Relaxed surfaces of HgC3N2H6Cl2 (Fddd)

Miller indices refer to the conventional cell with roughly a = 7.5 Å, b = 10.8 Å, c = 31.7 Å. A slab's termination, or an adsorbate's site, needn't be the most stable one. Unless it was free, the lattice is the bulk crystal's, which may come from another functional.

A (012) slab (36 C, 24 Cl, 72 H, 12 Hg and 24 N atoms), relaxed in r2SCAN+rVV10 with the first 90 atoms held:
168
Lattice="7.4673 0 0 -3.7336 18.9205 0 0 0 29.6988" pbc="T T F"
H 4.036 2.073 11.486
Cl -0.567 8.9 11.462
C 1.099 12.266 11.537
C 4.501 12.266 11.537
H 0.303 3.538 11.588
Cl -0.567 15.631 11.612
H 0.473 11.385 11.694
N 3.661 11.069 11.755
H 0.304 18.645 11.904
H 5.298 3.115 12.203
Hg 4.667 8.597 12.267
H 2.171 14.545 12.337
C 4.667 2.24 12.361
Cl 5.033 5.599 12.444
H -2.34 12.435 12.416
N 5.527 1.062 12.55
C 2.8 13.667 12.5
N 1.94 12.491 12.733
Cl 2.434 7.954 12.838
C 0.933 18.807 12.782
H 2.34 1.119 12.867
C 2.8 11.314 12.922
H 1.562 17.929 12.945
Hg 2.8 4.956 13.016
H 2.17 10.438 13.08
H 3.429 13.829 13.378
N 3.807 2.485 13.528
H 6.994 2.168 13.588
C 2.966 1.288 13.745
C 6.368 1.288 13.745
H -0.303 10.016 13.694
Cl -3.167 16.842 13.67
Cl 0.567 4.653 13.82
H 3.431 11.48 13.796
H 6.994 0.407 13.902
N 3.807 0.091 13.963
H -0.304 7.667 14.112
H -1.564 11.058 14.411
H 5.296 3.566 14.545
Hg -0.933 16.54 14.475
H 2.34 1.456 14.624
C -0.933 10.182 14.569
C 4.667 2.689 14.708
Cl -1.3 13.541 14.653
N 5.674 9.004 14.758
N 5.527 1.513 14.941
C -0.933 7.829 14.99
Cl 1.3 15.897 15.046
C 4.667 0.336 15.13
H 1.393 9.061 15.075
H 5.905 6.951 15.154
Hg 0.933 12.898 15.224
H 1.564 18.38 15.288
H 4.038 2.851 15.586
N -0.073 10.427 15.736
H 4.207 10.111 15.796
Cl 3.167 5.864 15.878
H -3.431 17.958 15.903
H 4.036 0.502 16.004
C 0.768 9.23 15.953
C 4.833 9.23 15.953
Cl 3.167 12.595 16.029
H 4.207 8.349 16.111
N -0.073 8.033 16.171
H 4.038 15.609 16.321
H 1.564 0.079 16.619
Hg 0.933 5.561 16.683
H 1.393 9.399 16.832
H -1.562 11.509 16.753
C -2.8 18.124 16.777
Cl 1.3 2.563 16.861
C -0.933 10.631 16.917
N -1.94 16.947 16.966
N -1.794 9.456 17.149
C -2.8 15.771 17.198
Cl 6.168 4.918 17.254
C -0.933 8.278 17.338
H 2.34 17.003 17.283
Hg 6.534 1.92 17.432
H -2.171 14.893 17.362
H 5.903 7.402 17.496
H -0.304 10.793 17.795
N 3.807 18.369 17.944
H -0.473 18.053 18.005
H 3.431 6.98 18.111
Cl 0.567 13.807 18.086
Cl 4.301 1.617 18.237
H -0.303 8.444 18.213
C -1.099 17.172 18.162
C 2.966 17.172 18.162
H 0.67 5.194 7.08
H 0.683 2.846 7.491
H 1.825 6.254 7.923
Cl 1.087 8.844 7.928
C 1.215 5.356 8.012
N 2.068 4.204 8.281
H 6.321 4.174 8.318
C 1.231 3.016 8.42
H 1.861 2.151 8.638
Hg -0.9 7.961 8.717
Cl 4.658 1.165 9.036
N 0.225 5.571 9.103
C -0.594 4.346 9.244
Cl 4.294 7.704 9.171
H 3.405 13.045 9.267
H 3.409 5.319 9.447
N 0.253 3.173 9.522
C 2.786 4.429 9.534
H 3.41 3.559 9.746
H 3.398 10.7 9.693
H 2.152 14.084 9.988
Hg 6.681 0.707 10.121
H 6.169 4.49 10.067
C 2.776 13.205 10.145
Cl 2.575 16.606 10.112
H 1.595 6.673 10.257
C 0.974 5.78 10.358
N 1.929 12.04 10.354
C 2.777 10.875 10.573
Cl 1.426 0.062 10.666
N 1.839 4.625 10.66
H 2.155 9.995 10.747
H -2.337 12.102 10.66
C 1.001 3.421 10.758
H 1.648 2.564 10.95
Hg -2.809 15.949 10.986
H 0.269 5.92 11.181
N 3.66 13.464 11.314
H 0.473 13.146 11.384
H -0.473 16.292 18.315
N 3.807 15.974 18.385
H 3.465 4.597 18.518
H 2.086 7.953 18.749
Hg 2.809 13.489 18.713
C 2.733 7.097 18.941
H 1.578 0.523 18.952
N 1.894 5.892 19.039
Cl 2.308 10.455 19.033
H 2.337 17.336 19.039
C -2.777 18.563 19.126
C 2.76 4.737 19.341
N -1.929 17.398 19.345
H 2.139 3.845 19.442
H 5.032 6.028 19.632
Hg 4.52 9.811 19.578
Cl 4.892 12.832 19.586
C -2.776 16.233 19.554
H -2.152 15.354 19.711
H 0.323 6.959 19.953
H -3.398 18.738 20.006
C 0.947 6.088 20.165
N 3.481 7.345 20.177
H 0.324 5.199 20.252
H 4.062 16.393 20.432
Cl 6.907 2.813 20.528
C 4.328 6.171 20.455
N 3.509 4.946 20.596
Cl -0.925 9.353 20.662
Hg 4.634 2.557 20.981
H 1.873 8.366 21.061
C 2.502 7.501 21.279
N 1.666 6.313 21.418
H 4.88 6.344 21.381
C 2.519 5.162 21.686
Cl 2.646 1.674 21.771
H 1.909 4.263 21.776
H 3.05 7.672 22.208
H 3.064 5.324 22.619

A (117) slab (36 C, 24 Cl, 72 H, 12 Hg and 24 N atoms), relaxed in r2SCAN+rVV10 with the first 88 atoms held:
168
Lattice="6.5315 0 0 -1.8769 26.5135 0 0 0 28.851" pbc="T T F"
H 5.299 14.681 11.483
C 1.751 2.327 11.609
H 1.905 3.407 11.605
H 3.608 11.488 11.705
C 3.767 12.568 11.699
Hg 3.896 24.051 11.864
H 4.651 0.53 12.133
N 0.161 0.075 12.179
Cl -0.039 6.294 12.206
Cl 1.093 10.044 12.155
N 2.572 13.235 12.249
C 2.795 14.697 12.254
N 4.962 12.886 12.503
C 5.146 14.345 12.509
Cl -0.674 22.834 12.494
H 0.342 26.435 12.57
C 5.526 0.773 12.738
N 5.709 2.232 12.745
H 1.921 15.196 12.678
Cl 2.937 18.798 12.754
C 1.345 0.421 12.994
N 1.568 1.883 12.999
Cl 4.179 8.824 13.042
Cl 3.047 5.074 13.093
H -0.511 14.588 13.115
N 3.979 15.043 13.069
Hg 4.899 17.58 13.384
C 0.373 2.55 13.549
H 0.531 3.63 13.543
H 2.235 11.711 13.643
C 2.388 12.791 13.639
H 5.372 0.437 13.765
H 1.886 21.863 13.8
H 4.582 11.359 13.893
C 4.74 12.439 13.895
H 1.187 0.09 14.023
H 3.642 21.612 13.982
H 1.514 13.292 14.057
Hg 3.638 3.085 14.284
H 1.663 7.951 14.276
Cl 0.329 16.606 14.347
C 3.767 14.568 14.449
C 2.764 22.108 14.401
N 2.976 23.568 14.375
H 0.919 23.987 14.35
H 5.613 12.689 14.501
N 3.556 13.108 14.476
Cl -0.329 20.07 14.504
H 0.214 2.211 14.575
Hg 4.77 7.078 14.567
H 0.69 10.073 14.828
H -1.514 23.384 14.794
H 2.889 15.064 14.869
C 1.792 24.237 14.956
H 1.95 25.317 14.958
H 3.036 9.726 15.086
H 4.645 14.813 15.051
C 4.143 23.885 15.212
H 4.297 24.965 15.208
H 1.345 6.532 15.308
C 1.504 7.613 15.302
Hg 1.633 19.096 15.467
H 0.511 22.088 15.736
Cl 4.23 1.338 15.809
Cl 5.361 5.088 15.758
N 2.553 21.633 15.782
N 0.309 8.279 15.852
C 0.532 9.741 15.857
N 2.699 7.93 16.106
C 2.883 9.389 16.113
Cl 3.594 17.878 16.097
H 4.61 21.48 16.173
H -0.342 10.241 16.281
C 1.386 22.331 16.342
N 1.569 23.79 16.348
Cl 0.674 13.842 16.357
Cl 1.916 3.869 16.645
C 3.737 21.979 16.597
N 3.96 23.441 16.602
Cl 0.784 0.119 16.696
H 3.757 9.632 16.718
N 1.716 10.087 16.672
Hg 2.636 12.625 16.987
H 2.923 25.188 17.146
H -0.028 6.756 17.246
C 0.125 7.835 17.242
C 2.764 24.108 17.152
H 1.232 21.995 17.368
H 0.115 17.719 7.284
H -0.778 19.915 7.673
H -0.458 16.348 8.263
C -0.219 17.413 8.277
H 1.507 19.389 8.272
N 5.102 18.168 8.63
C -1.106 19.594 8.664
Cl -1.134 23.549 8.908
H 4.543 20.169 8.955
N 0.87 17.644 9.236
C 1.166 19.071 9.26
Cl 5.226 9.719 9.374
Cl 0.073 13.634 9.386
N -0.023 19.878 9.634
H 4.451 16.684 9.947
Hg 0.639 22.414 9.92
C 4.68 17.754 9.962
H 1.944 19.271 9.994
H 6.036 0.312 10.198
H 3.791 18.309 10.261
H 1.257 0.062 10.384
H 0.179 16.176 10.547
C 0.417 17.241 10.566
H 3.93 12.909 10.674
C 0.381 0.567 10.796
N 0.588 2.01 10.78
H 5.068 2.425 10.752
Cl 2.696 21.609 10.783
Cl 1.98 25.071 10.844
Hg 5.832 8.079 10.882
Hg 0.439 11.986 10.993
N -0.794 17.994 10.976
C -0.469 19.437 10.967
H 2.63 1.825 11.193
H 2.95 15.034 11.226
H 6.096 3.753 11.349
H 1.204 17.434 11.297
H -1.359 20.001 11.254
C 5.947 2.673 11.35
H 0.328 19.625 11.69
H -0.328 17.051 17.161
H 2.312 6.409 17.502
C 2.461 7.489 17.501
H 1.359 16.675 17.597
H -1.204 19.242 17.554
H 3.581 21.642 17.625
H 5.779 8.338 17.657
C 0.469 17.239 17.884
N 0.794 18.682 17.875
Hg -0.439 24.69 17.858
Hg 2.576 2.084 17.969
Cl 4.552 11.605 18.007
H 3.34 7.737 18.099
N 1.289 8.152 18.071
C 1.496 9.595 18.055
Cl 3.836 15.067 18.068
H 2.601 23.767 18.177
C -0.417 19.434 18.285
H -0.179 20.5 18.304
H 0.62 10.1 18.467
H 2.74 18.367 18.59
H 2.372 9.851 18.653
Hg -0.639 14.262 18.931
H 4.587 17.405 18.857
C 1.852 18.922 18.889
H 2.081 19.992 18.904
N 0.023 16.798 19.217
Cl 3.182 0.444 19.477
Cl -0.073 23.042 19.465
C -1.166 17.605 19.591
N -0.87 19.032 19.615
Cl 1.134 13.127 19.943
H 1.988 16.507 19.896
C 1.106 17.082 20.187
N 1.43 18.508 20.221
H 5.025 17.287 20.579
C 0.219 19.263 20.574
H 0.458 20.328 20.588
H 0.778 16.761 21.178
H -0.115 18.957 21.567

A (101) slab (36 C, 24 Cl, 72 H, 12 Hg and 24 N atoms), relaxed in r2SCAN+rVV10 with the first 88 atoms held:
168
Lattice="10.7183 0 0 0 16.0325 0 0 0 28.4561" pbc="T T F"
C 9.379 3.535 11.458
C 1.34 11.551 11.458
H 4.648 2.847 11.596
H 6.071 10.863 11.596
H 3.391 4.086 11.892
Hg 6.699 6.111 11.904
H 7.327 12.102 11.892
Hg 4.019 14.128 11.904
H 8.747 1.018 11.958
H 1.971 9.034 11.958
Cl 5.864 0.485 12.1
N 10.236 2.5 12.074
Cl 4.854 8.502 12.1
N 0.483 10.516 12.074
H 7.072 2.671 12.352
H 3.646 10.687 12.352
N 8.521 4.178 12.476
N 2.197 12.195 12.476
H 0.967 3.9 12.646
H 9.751 11.917 12.646
C 9.379 1.485 12.716
C 1.34 9.501 12.716
Cl 2.175 0.315 12.813
Cl 8.544 8.331 12.813
H 10.01 5.552 13.043
H 0.708 13.568 13.043
C 0.341 3.139 13.112
C 7.698 3.139 13.112
C 3.02 11.155 13.112
C 10.378 11.155 13.112
H 10.01 0.725 13.181
H 0.708 8.741 13.181
Cl 2.175 5.963 13.412
Cl 8.544 13.979 13.412
C 9.379 4.792 13.508
C 1.34 12.808 13.508
H 0.967 2.377 13.578
H 9.751 10.393 13.578
N 8.521 2.099 13.748
N 2.197 10.115 13.748
H 7.072 3.607 13.873
H 3.646 11.623 13.873
N 10.236 3.778 14.15
Cl 5.864 5.792 14.124
N 0.483 11.794 14.15
Cl 4.854 13.808 14.124
Hg 6.699 0.166 14.32
H 3.391 2.192 14.332
H 8.747 5.259 14.267
Hg 4.019 8.182 14.32
H 7.327 10.208 14.332
H 1.971 13.275 14.267
H 4.648 3.43 14.629
H 6.071 11.447 14.629
C 9.379 2.743 14.766
C 1.34 10.759 14.766
C 4.019 2.665 15.089
C 6.699 10.682 15.089
H 10.007 1.977 15.227
H 0.711 9.994 15.227
H 8.75 3.216 15.523
Hg 1.34 5.242 15.535
H 1.968 11.232 15.523
Hg 9.379 13.258 15.535
H 3.388 0.149 15.589
H 7.331 8.165 15.589
N 4.877 1.63 15.705
Cl 10.213 7.632 15.731
N 5.842 9.646 15.705
Cl 0.505 15.648 15.731
H 1.713 1.801 15.983
H 9.006 9.817 15.983
N 3.162 3.309 16.107
N 7.556 11.325 16.107
C 4.019 0.616 16.347
H 6.326 3.031 16.277
C 6.699 8.632 16.347
H 4.392 11.047 16.277
Cl 3.184 7.461 16.444
Cl 7.534 15.478 16.444
C 2.339 2.269 16.743
C 5.7 2.269 16.743
H 4.651 4.683 16.674
C 5.019 10.285 16.743
C 8.379 10.285 16.743
H 6.067 12.699 16.674
H 6.067 7.872 16.812
H 4.651 15.888 16.812
H 3.368 3.898 7.089
H 7.351 11.914 7.089
H 4.68 5.071 7.359
H 6.038 13.087 7.359
C 4.021 4.345 7.84
C 6.697 12.362 7.84
H 3.291 1.883 8.35
N 4.84 3.288 8.448
H 7.427 9.899 8.35
N 5.878 11.304 8.448
Cl 0.203 1.299 8.701
Cl 10.515 9.315 8.701
H 1.666 3.611 8.755
N 3.197 5.04 8.837
H 9.053 11.627 8.755
N 7.521 13.056 8.837
H 6.368 4.609 8.993
H 4.35 12.625 8.993
C 3.956 2.329 9.093
C 6.762 10.345 9.093
H 4.742 6.352 9.362
H 5.977 14.369 9.362
C 5.696 3.891 9.462
C 2.335 4.065 9.487
C 5.022 11.908 9.462
C 8.383 12.081 9.487
H 4.545 1.541 9.567
H 6.173 9.557 9.567
C 4.077 5.63 9.839
Cl 7.626 6.741 9.79
C 6.642 13.646 9.839
Cl 3.092 14.757 9.79
H 6.281 3.104 9.948
H 4.437 11.121 9.948
N 3.118 2.977 10.139
N 7.6 10.994 10.139
H 1.744 4.568 10.259
H 8.974 12.584 10.259
N 4.911 4.6 10.509
N 5.808 12.616 10.509
H 3.48 6.137 10.601
H 7.238 14.153 10.601
Hg 1.425 1.105 10.69
H 8.753 3.068 10.695
Hg 9.294 9.122 10.69
H 1.965 11.085 10.695
H 10.006 4.295 10.991
H 0.712 12.312 10.991
C 4.016 3.607 11.136
C 6.702 11.623 11.136
C 4.022 3.919 17.139
Cl 7.374 5.258 17.126
C 6.696 11.935 17.139
Cl 3.344 13.274 17.126
H 6.331 1.512 17.208
H 4.388 9.528 17.208
N 3.165 1.23 17.374
N 7.553 9.246 17.374
H 1.709 2.73 17.502
H 9.009 10.746 17.502
Cl 0.432 4.848 17.717
Cl 10.286 12.864 17.717
N 4.877 2.908 17.779
N 5.842 10.925 17.779
H 3.384 4.384 17.893
Hg 9.392 7.276 17.914
H 7.334 12.4 17.893
Hg 1.327 15.292 17.914
C 4.021 1.872 18.392
C 6.697 9.889 18.392
H 4.653 1.116 18.86
H 6.066 9.132 18.86
H 3.389 2.332 19.153
Hg 6.888 4.349 19.205
H 7.33 10.348 19.153
Hg 3.831 12.365 19.205
Cl 8.691 6.948 20.103
Cl 2.027 14.964 20.103
Cl 6.457 3.408 21.223
Cl 4.262 11.424 21.223

A (100) slab (36 C, 24 Cl, 72 H, 12 Hg and 24 N atoms), relaxed in r2SCAN+rVV10 with the first 102 atoms held:
168
Lattice="10.7183 0 0 -5.3592 15.5917 0 0 0 29.9008" pbc="T T F"
C 4.019 3.898 11.336
Cl 3.184 8.878 11.536
Cl -0.505 14.51 11.536
H 6.067 9.363 11.799
H 4.392 11.062 11.801
H -1.713 12.326 11.801
H -3.388 14.025 11.799
N -3.162 10.831 12.03
N 5.842 12.557 12.03
N 4.877 3.035 12.176
N 3.162 4.761 12.176
H 3.388 1.567 12.408
H 1.713 3.266 12.406
H 6.326 4.53 12.406
H 4.651 6.229 12.408
H 1.968 11.057 12.577
H 0.711 12.331 12.577
Cl 0.505 1.082 12.67
Cl 7.534 6.714 12.67
C -4.019 11.694 12.871
C 4.019 2.198 13.037
C 2.339 3.898 13.037
C 5.7 3.898 13.037
C 4.019 5.598 13.037
Hg -1.34 9.084 13.037
Hg 4.019 14.304 13.037
C 1.34 11.694 13.203
Cl 7.534 1.082 13.403
Cl 0.505 6.714 13.403
H 6.071 11.057 13.497
H -3.391 12.331 13.497
H 4.651 1.567 13.666
H 6.326 3.266 13.667
H 1.713 4.53 13.667
H 3.388 6.229 13.666
N 3.162 3.035 13.897
N 4.877 4.761 13.897
N 0.483 10.831 14.043
N 2.197 12.557 14.043
H 1.971 9.363 14.275
H 3.646 11.062 14.273
H -0.967 12.326 14.273
H 0.708 14.025 14.275
H 8.75 3.261 14.444
H -0.711 4.535 14.444
Cl 4.854 8.878 14.537
Cl -2.175 14.51 14.537
C 4.019 3.898 14.738
Hg 1.34 1.288 14.904
Hg 6.699 6.508 14.904
C 1.34 9.994 14.904
C -0.341 11.694 14.904
C 3.02 11.694 14.904
C 1.34 13.394 14.904
C -1.34 3.898 15.069
Cl -2.175 8.878 15.27
Cl 4.854 14.51 15.27
H 4.648 3.261 15.364
H 3.391 4.535 15.364
H 0.708 9.363 15.533
H -0.967 11.062 15.534
H 3.646 12.326 15.534
H 1.971 14.025 15.533
N 2.197 10.831 15.764
N 0.483 12.557 15.764
N -0.483 3.035 15.91
N 8.521 4.761 15.91
H 8.747 1.567 16.141
H 7.072 3.266 16.14
H 0.967 4.53 16.14
H -0.708 6.229 16.141
H -3.391 11.057 16.31
H 6.071 12.331 16.31
Cl 5.864 1.082 16.404
Cl 2.175 6.714 16.404
C 1.34 11.694 16.605
C 9.379 2.198 16.77
C 0.341 3.898 16.77
C 7.698 3.898 16.77
C -1.34 5.598 16.77
Hg 4.019 9.084 16.77
Hg -1.34 14.304 16.77
C -4.019 11.694 16.936
Cl 2.175 1.082 17.137
Cl 5.864 6.714 17.137
H 0.711 11.057 17.23
H 1.968 12.331 17.23
H 10.01 1.567 17.399
H 0.967 3.266 17.401
H 7.072 4.53 17.401
H -1.971 6.229 17.399
N 8.521 3.035 17.631
N -0.483 4.761 17.631
N 5.842 10.831 17.777
N -3.162 12.557 17.777
H 7.331 9.363 18.008
H -1.713 11.062 18.007
H 4.392 12.326 18.007
H -4.651 14.025 18.008
H 3.391 3.261 18.177
H 4.648 4.535 18.177
C -1.34 3.898 18.471
Cl 4.46 9.317 7.139
Cl -1.78 14.071 7.139
H -3.387 11.069 8.841
H 6.067 12.319 8.841
Cl 5.925 1.402 9.023
Cl 2.114 6.394 9.023
Hg 3.852 9.091 9.315
Hg -1.172 14.297 9.315
C -4.019 11.694 9.473
N 5.844 10.829 10.312
N -3.165 12.559 10.312
H 7.336 9.367 10.545
H -1.711 11.07 10.539
H 4.39 12.318 10.539
H -4.656 14.02 10.545
H 3.388 3.272 10.704
H 4.65 4.524 10.704
Cl -0.484 8.928 10.806
Cl 3.163 14.459 10.806
Hg 6.691 1.219 11.207
Hg 1.348 6.577 11.207
C 6.697 9.996 11.169
C -2.341 11.697 11.168
C 5.021 11.69 11.168
C -4.018 13.392 11.169
C 6.709 9.999 18.645
C -4.029 13.389 18.645
Hg 6.613 1.362 18.654
Hg 1.426 6.434 18.654
C -2.343 11.678 18.651
C 5.023 11.71 18.651
C 4.019 3.898 18.802
Cl 3.084 8.931 18.972
Cl -0.405 14.457 18.972
H -0.714 3.267 19.104
H 8.753 4.529 19.104
H 6.068 9.368 19.264
H 4.39 11.081 19.276
H -1.71 12.306 19.276
H -3.388 14.019 19.264
N -3.164 10.825 19.497
N 5.844 12.563 19.497
N 4.911 3.063 19.636
N 3.128 4.732 19.636
H 3.476 1.545 19.881
H 1.746 3.16 19.864
H 6.293 4.635 19.864
H 4.563 6.251 19.881
C -4.019 11.694 20.319
C 4.071 2.206 20.515
C 2.337 3.818 20.508
C 5.702 3.978 20.508
C 3.968 5.59 20.515
Cl 7.816 1.108 20.647
Cl 0.222 6.688 20.647
H 6.063 11.07 20.95
H -3.384 12.317 20.95
H 4.735 1.603 21.139
H 6.37 3.372 21.12
H 1.669 4.424 21.12
H 3.304 6.193 21.139
N 3.194 3.004 21.359
N 4.845 4.791 21.359
C 4.019 3.898 22.183
H 4.673 3.293 22.814
H 3.366 4.503 22.814

A (115) slab (36 C, 24 Cl, 72 H, 12 Hg and 24 N atoms), relaxed in r2SCAN+rVV10 with the first 92 atoms held:
168
Lattice="6.5315 0 0 2.3917 21.8569 0 0 0 29.6478" pbc="T T F"
H 1.793 1.295 11.433
H 1.758 8.055 11.441
H 7.322 10.241 11.633
N 7.225 20.844 11.641
Hg 4.77 3.763 11.736
H 3.514 7.838 11.662
N 2.847 9.832 11.727
N 3.85 1.208 11.844
Cl 3.356 17.984 11.766
H 5.892 0.767 11.964
C 2.636 8.396 11.993
H 1.821 11.653 12.013
H 4.889 9.72 12.17
C 1.663 10.587 12.189
H 4.168 11.347 12.318
Cl 6.074 6.403 12.43
Cl 2.224 14.293 12.435
C 4.014 10.282 12.5
Cl 6.732 2.96 12.847
Cl 6.441 16.927 12.842
C 4.651 20.938 12.777
H 4.498 19.873 12.959
C 7.002 20.633 13.088
H 3.777 21.501 13.107
C 3.638 0.967 13.284
H 6.914 8.597 13.313
H 6.845 19.567 13.264
N 2.424 8.155 13.433
Hg 1.504 5.601 13.541
Cl 5.31 13.237 13.511
H 2.761 1.526 13.615
N 1.44 10.376 13.636
H 7.876 20.979 13.644
N 5.819 21.389 13.55
H 4.516 1.308 13.836
H 4.481 8.069 13.844
C 1.257 8.936 13.87
N 3.831 10.074 13.944
C 3.608 8.631 14.181
H 2.794 11.887 14.193
H 3.926 16.269 14.204
Cl 3.466 4.504 14.363
C 2.636 10.822 14.376
H 2.953 18.453 14.398
Hg 7.033 15.456 14.634
H 5.299 18.153 14.71
H 1.103 8.774 14.938
Hg 5.901 11.471 15.014
H 3.45 8.474 15.249
Cl 0.545 0.566 15.284
C 3.767 16.104 15.271
H 2.477 10.657 15.444
H 3.608 15.04 15.455
C 2.795 18.295 15.467
N 2.572 16.853 15.704
H 6.026 3.761 15.811
C 5.146 17.99 15.778
H 8.453 18.858 15.804
H 1.251 3.544 16.033
H 5.059 5.947 16.004
N 4.962 16.55 16.012
N 7.116 5.538 16.098
Cl 7.624 13.69 16.137
Hg 4.899 21.326 16.107
N 3.979 18.771 16.215
H 6.02 18.33 16.335
C 6.904 4.103 16.364
H 6.09 7.359 16.384
H 2.626 5.426 16.541
C 5.932 6.294 16.56
H 1.905 7.053 16.689
Cl 3.811 2.109 16.801
Cl 6.493 10 16.806
C 1.751 5.989 16.87
C 2.388 16.644 17.148
Cl 4.179 12.633 17.213
Cl 6.86 20.523 17.218
H 2.235 15.58 17.33
C 4.74 16.339 17.459
H 8.046 17.207 17.478
H 4.582 15.273 17.635
H 4.651 4.303 17.684
C 3.767 18.53 17.654
N 6.693 3.862 17.804
Hg 5.773 1.307 17.912
Cl 3.047 8.943 17.882
N 3.556 17.095 17.921
N 5.709 6.082 18.007
H 5.613 16.685 18.015
H 2.889 19.089 17.986
H 2.218 3.775 18.215
H 4.645 18.872 18.207
H 3.842 12.347 7.144
H 5.61 12.126 7.232
N 4.956 14.109 7.367
H 2.907 14.537 7.427
C 4.76 12.687 7.626
H 7.017 13.956 7.647
H 3.974 15.926 7.741
C 3.828 14.859 7.917
H 6.348 15.596 7.855
Cl 1.812 10.566 8.021
C 6.177 14.536 8.039
Cl 2.446 21.162 8.486
N 4.65 12.412 9.079
H 2.606 12.857 9.117
Cl 7.57 17.482 9.087
Hg 3.731 9.903 9.168
H 6.728 12.305 9.351
N 3.693 14.635 9.375
N 6.106 14.317 9.505
C 3.523 13.19 9.607
C 5.885 12.875 9.746
Cl 5.652 8.778 9.823
H 5.094 16.13 9.848
H 6.188 20.564 9.837
H 2.82 0.897 10.031
C 4.943 15.064 10.03
H 5.182 0.59 10.338
Hg 2.713 19.716 10.29
Cl 2.974 4.755 10.642
Hg 8.156 15.721 10.601
H 3.447 13.022 10.682
H 5.798 12.71 10.823
C 6.025 20.401 10.905
C 2.665 0.732 11.099
H 4.861 14.891 11.105
H 5.868 19.336 11.093
N 4.837 21.149 11.338
C 5.019 0.428 11.405
C 5.524 4.642 18.243
N 1.566 5.777 18.31
C 1.346 4.338 18.549
H 1.542 12.036 18.543
H 7.066 7.59 18.555
C 6.909 6.526 18.742
H 7.136 14.216 18.825
Cl 1.037 0.314 19.006
Hg 4.778 11.206 19.046
H 2.956 13.905 18.966
H 5.36 4.479 19.31
Hg 3.69 7.211 19.357
H 1.192 4.173 19.616
C 1.459 11.862 19.618
H 6.747 6.363 19.81
H 1.309 10.796 19.8
Cl 7.282 18.148 19.824
C 7.049 14.052 19.902
C 2.88 13.736 20.04
N 6.829 12.61 20.143
N 2.71 12.292 20.273
H 6.206 14.621 20.297
H 3.797 14.07 20.531
Hg 2.672 17.024 20.48
Cl 5.364 9.444 20.561
N 1.753 14.514 20.569
Cl 3.957 5.765 21.162
C 6.757 12.39 21.609
Cl 4.59 16.36 21.627
C 2.575 12.068 21.731
H 6.587 11.331 21.793
H 2.428 11.001 21.907
H 5.917 12.971 22.001
C 1.643 14.239 22.022
H 3.495 12.39 22.221
N 1.447 12.817 22.281
H 7.324 14.801 22.416
H 2.561 14.579 22.504

A (010) slab (24 C, 16 Cl, 48 H, 8 Hg and 16 N atoms), relaxed in r2SCAN+rVV10 with the first 58 atoms held:
112
Lattice="7.4673 0 0 -3.7336 15.5917 0 0 0 29.2078" pbc="T T F"
C 2.8 3.898 11.584
C 0.933 11.694 12.265
N 1.94 3.035 12.407
N 3.661 4.761 12.407
Cl 4.301 8.878 12.429
Cl -2.434 14.51 12.429
H 3.429 1.567 12.632
H 5.127 3.261 12.636
H 0.473 4.535 12.636
H 2.171 6.229 12.632
H 1.564 11.062 12.891
H 0.303 12.326 12.891
C 2.8 2.198 13.264
C 1.099 3.898 13.264
C 4.501 3.898 13.264
C 2.8 5.598 13.264
Hg -0.933 9.084 13.264
Hg 2.8 14.304 13.264
H 4.036 11.062 13.637
H -2.17 12.326 13.637
H 2.171 1.567 13.896
H 0.473 3.261 13.892
H 5.127 4.535 13.892
H 3.429 6.229 13.896
N 3.661 3.035 14.121
N 1.94 4.761 14.121
Cl 1.3 8.878 14.099
Cl 0.567 14.51 14.099
C -2.8 11.694 14.263
C 2.8 3.898 14.944
Cl 6.9 1.082 15.109
Cl -1.3 6.714 15.109
N -1.94 10.831 15.086
N 3.807 12.557 15.086
H 4.038 9.363 15.312
H 2.34 11.057 15.315
H -0.473 12.331 15.315
H -2.171 14.025 15.312
H 2.17 3.266 15.571
H 3.431 4.53 15.571
Hg 4.667 1.288 15.944
Hg 0.933 6.508 15.944
C 4.667 9.994 15.944
C -1.099 11.694 15.944
C 2.966 11.694 15.944
C -2.8 13.394 15.944
H -0.303 3.266 16.317
H 5.903 4.53 16.317
H -2.171 9.363 16.575
H -0.473 11.057 16.572
H 2.34 12.331 16.572
H 4.038 14.025 16.575
Cl 2.434 1.082 16.779
Cl 3.167 6.714 16.779
N 3.807 10.831 16.801
N -1.94 12.557 16.801
C -0.933 3.898 16.943
C -2.8 11.694 17.624
Cl 0.908 8.897 6.832
Hg 2.903 9.114 7.956
H 0.199 11.062 8.296
H 1.417 12.359 8.256
Cl 5.135 9.166 8.586
C 0.823 11.714 8.907
Cl 2.615 6.717 9.657
N 1.748 10.864 9.699
N -0.019 12.538 9.769
H 3.189 12.386 9.897
H 1.432 14.034 9.946
H 0.302 9.361 9.954
H -1.442 11.021 10.026
C 2.589 11.737 10.539
C 0.933 10.002 10.575
C -0.808 11.662 10.636
C 0.835 13.385 10.59
Hg 4.715 6.63 10.682
H 3.433 3.27 10.951
H 2.171 4.526 10.954
H 3.251 11.115 11.145
H 1.594 9.38 11.183
Cl -0.501 6.592 11.275
H -1.423 12.276 11.296
H 0.215 13.993 11.253
N 1.759 12.577 11.428
N 0.073 10.806 11.468
N 5.674 3.01 17.74
N -0.108 4.781 17.779
H 4.178 4.48 17.911
Cl 1.366 14.388 17.933
H -0.273 1.584 18.024
H 5.815 6.197 17.955
H 1.384 3.319 18.062
H -2.167 11.066 18.256
H 4.038 12.322 18.254
Hg -0.885 14.425 18.526
C 6.534 2.206 18.633
C 4.793 3.866 18.571
C -1.032 5.589 18.617
C 0.722 3.942 18.668
H 4.158 3.225 19.182
H 5.903 1.566 19.253
H 1.323 4.59 19.31
H -0.435 6.238 19.262
N 5.581 4.742 19.439
N -0.118 3.068 19.509
Cl -2.986 14.513 19.55
C 6.423 3.918 20.3
Cl 3.268 1.371 20.621
H 5.799 3.266 20.912
H -0.45 4.563 20.952
Hg 1.036 1.318 21.252
Cl 6.509 1.101 22.376
